Relaxed crystal structures

Ca5Hg3 (I4/mcm), relaxed in PBE:
{"group": "I4/mcm", "cell": {"a": 8.263, "c": 14.703}, "sites": [["Ca", "4c", 0, 0, 0], ["Ca", "16l", 0.1641, 0.6641, 0.1473], ["Hg", "4a", 0, 0, 0.25], ["Hg", "8h", 0.3655, 0.8655, 0]]}

Ca5Ge3 (I4/mcm), relaxed in PBE:
{"group": "I4/mcm", "cell": {"a": 7.719, "c": 14.881}, "sites": [["Ca", "4c", 0, 0, 0], ["Ca", "16l", 0.1779, 0.6779, 0.1404], ["Ge", "4a", 0, 0, 0.25], ["Ge", "8h", 0.3816, 0.8816, 0]]}

Y5Au2Sb (I4/mcm), relaxed in PBE:
{"group": "I4/mcm", "cell": {"a": 8.089, "c": 13.09}, "sites": [["Y", "4c", 0, 0, 0], ["Y", "16l", 0.156, 0.656, 0.1428], ["Sb", "4a", 0, 0, 0.25], ["Au", "8h", 0.3633, 0.8633, 0]]}

Ca5SbAs2 (I4/mcm), relaxed in PBE:
{"group": "I4/mcm", "cell": {"a": 8.114, "c": 13.78}, "sites": [["Ca", "4c", 0, 0, 0], ["Ca", "16l", 0.1521, 0.6521, 0.1346], ["Sb", "4a", 0, 0, 0.25], ["As", "8h", 0.3439, 0.8439, 0]]}

Ca5As2Te (I4/mcm), relaxed in PBE:
{"group": "I4/mcm", "cell": {"a": 8.211, "c": 13.685}, "sites": [["Ca", "4c", 0, 0, 0], ["Ca", "16l", 0.1454, 0.6454, 0.1354], ["Te", "4a", 0, 0, 0.25], ["As", "8h", 0.3392, 0.8392, 0]]}

Ca4YAs3 (I4/mcm), relaxed in PBE:
{"group": "I4/mcm", "cell": {"a": 7.952, "c": 13.434}, "sites": [["Y", "4c", 0, 0, 0], ["Ca", "16l", 0.1529, 0.6529, 0.1443], ["As", "4a", 0, 0, 0.25], ["As", "8h", 0.3418, 0.8418, 0]]}

Eu5Ge3 (I4/mcm), relaxed in PBE:
{"group": "I4/mcm", "cell": {"a": 7.888, "c": 14.891}, "sites": [["Eu", "4c", 0, 0, 0], ["Eu", "16l", 0.175, 0.675, 0.1458], ["Ge", "4a", 0, 0, 0.25], ["Ge", "8h", 0.3833, 0.8833, 0]]}

Eu5As2Te (I4/mcm), relaxed in PBE:
{"group": "I4/mcm", "cell": {"a": 8.313, "c": 13.855}, "sites": [["Eu", "4c", 0, 0, 0], ["Eu", "16l", 0.1486, 0.6486, 0.1384], ["Te", "4a", 0, 0, 0.25], ["As", "8h", 0.3433, 0.8433, 0]]}

Yb5As2Te (I4/mcm), relaxed in PBE:
{"group": "I4/mcm", "cell": {"a": 8.06, "c": 13.299}, "sites": [["Yb", "4c", 0, 0, 0], ["Yb", "16l", 0.1468, 0.6468, 0.1384], ["Te", "4a", 0, 0, 0.25], ["As", "8h", 0.3419, 0.8419, 0]]}

Na4EuTe3 (I4/mcm), relaxed in PBE:
{"group": "I4/mcm", "cell": {"a": 8.802, "c": 13.162}, "sites": [["Eu", "4c", 0, 0, 0], ["Na", "16l", 0.1517, 0.6517, 0.1409], ["Te", "4a", 0, 0, 0.25], ["Te", "8h", 0.3439, 0.8439, 0]]}
